Relaxed crystal structures

Sn3GeO8 (Immm), relaxed in rev-vdW-DF2:
{"group": "Immm", "cell": {"a": 6.299, "b": 6.657, "c": 6.675}, "sites": [["Sn", "2a", 0, 0, 0], ["Sn", "4f", 0.2494, 0.5, 0], ["Ge", "2b", 0, 0.5, 0.5], ["O", "4g", 0, 0.3032, 0], ["O", "4h", 0, 0.2023, 0.5], ["O", "8m", 0.267, 0, 0.1873]]}

TiSn3O8 (Immm), relaxed in rev-vdW-DF2:
{"group": "Immm", "cell": {"a": 6.339, "b": 6.709, "c": 6.719}, "sites": [["Ti", "2a", 0, 0, 0], ["Sn", "2b", 0, 0.5, 0.5], ["Sn", "4f", 0.2488, 0.5, 0], ["O", "4g", 0, 0.2992, 0], ["O", "4h", 0, 0.1963, 0.5], ["O", "8m", 0.2379, 0, 0.1899]]}

SrSnO2 (Pmmn), relaxed in rev-vdW-DF2:
{"group": "Pmmn", "origin": 2, "cell": {"a": 3.721, "b": 6.133, "c": 7.337}, "sites": [["Sr", "2a", 0.25, 0.25, 0.1119], ["Sn", "2a", 0.25, 0.25, 0.6353], ["O", "4e", 0.25, 0.0128, 0.8205]]}

LaSnO (P4/nmm), relaxed in rev-vdW-DF2:
{"group": "P4/nmm", "origin": 2, "cell": {"a": 4.08, "c": 8.343}, "sites": [["La", "2c", 0.25, 0.25, 0.1443], ["Sn", "2c", 0.25, 0.25, 0.5747], ["O", "2a", 0.75, 0.25, 0]]}

AcSnO (P4/nmm), relaxed in rev-vdW-DF2:
{"group": "P4/nmm", "origin": 2, "cell": {"a": 4.172, "c": 8.709}, "sites": [["Ac", "2c", 0.25, 0.25, 0.1484], ["Sn", "2c", 0.25, 0.25, 0.5708], ["O", "2a", 0.75, 0.25, 0]]}

K2Sn2O3 (R-3m), relaxed in rev-vdW-DF2:
{"group": "R-3m", "cell": {"a": 6.058, "c": 14.113}, "sites": [["K", "3a", 0, 0, 0], ["K", "3b", 0, 0, 0.5], ["Sn", "6c", 0, 0, 0.2436], ["O", "9d", 0.5, 0, 0.5]]}

Rb2Sn2O3 (R-3m), relaxed in rev-vdW-DF2:
{"group": "R-3m", "cell": {"a": 6.156, "c": 14.942}, "sites": [["Rb", "3a", 0, 0, 0], ["Rb", "3b", 0, 0, 0.5], ["Sn", "6c", 0, 0, 0.2377], ["O", "9d", 0.5, 0, 0.5]]}
